Relaxed crystal structures

CdTe (F-43m), relaxed in PBE0:
{"group": "F-43m", "cell": {"a": 6.566}, "sites": [["Cd", "4a", 0, 0, 0], ["Te", "4c", 0.25, 0.25, 0.25]]}

AlSb (F-43m), no spin, relaxed in r2SCAN:
{"group": "F-43m", "cell": {"a": 6.177}, "sites": [["Al", "4a", 0, 0, 0], ["Sb", "4c", 0.25, 0.25, 0.25]]}
